Relaxed surfaces of PrRh2B2 (Fddd)

Miller indices refer to the conventional cell with roughly a = 6.3 Å, b = 9.3 Å, c = 10.3 Å. A slab's termination, or an adsorbate's site, needn't be the most stable one. Unless it was free, the lattice is the bulk crystal's, which may come from another functional.

A (111) slab (8 B, 4 Pr and 8 Rh atoms), relaxed in RPBE:
20
Lattice="5.6569 0 0 -1.7327 5.8104 0 0 0 23.7159" pbc="T T F"
Pr 4.371 1.318 7.918
B 2.869 3.67 8.288
Rh 1.467 2.243 8.502
B 1.813 0.418 9.285
Rh -1.335 4.572 9.404
Rh 1.485 4.743 9.525
B 0.025 3.06 9.802
Rh 0.333 1.21 10.757
B 2.922 5.373 10.892
Pr 3.159 2.331 11.323
Pr 0.307 4.609 12.393
B 0.543 1.567 12.824
Rh 3.133 5.729 12.959
B 3.44 3.879 13.914
Rh 1.98 2.197 14.191
Rh 4.801 2.368 14.312
B 3.385 0.712 14.431
Rh 1.998 4.697 15.213
B 0.597 3.27 15.427
Pr -0.905 5.622 15.798

A (111) slab with N added as an adsorbate (8 B, 1 N, 4 Pr and 8 Rh atoms), relaxed in RPBE with the first 11 atoms held:
21
Lattice="5.6569 0 0 -1.7327 5.8104 0 0 0 23.7159" pbc="T T F"
Pr 4.371 1.318 6.668
B 2.869 3.67 7.038
Rh 1.467 2.243 7.252
B 1.813 0.418 8.035
Rh -1.335 4.572 8.154
Rh 1.485 4.743 8.275
B 0.025 3.06 8.552
Rh 0.333 1.21 9.507
B 2.922 5.373 9.642
Pr 3.159 2.331 10.073
Pr 0.307 4.609 11.143
B 0.496 1.614 11.567
Rh 3.135 5.714 11.686
B 3.368 3.861 12.674
Rh 1.918 2.176 12.958
Rh 4.734 2.344 13.023
B 3.352 0.72 13.162
Rh 1.984 4.738 13.948
B 0.447 3.151 14.391
Pr -0.984 5.592 14.693
N 0.583 4.02 15.439
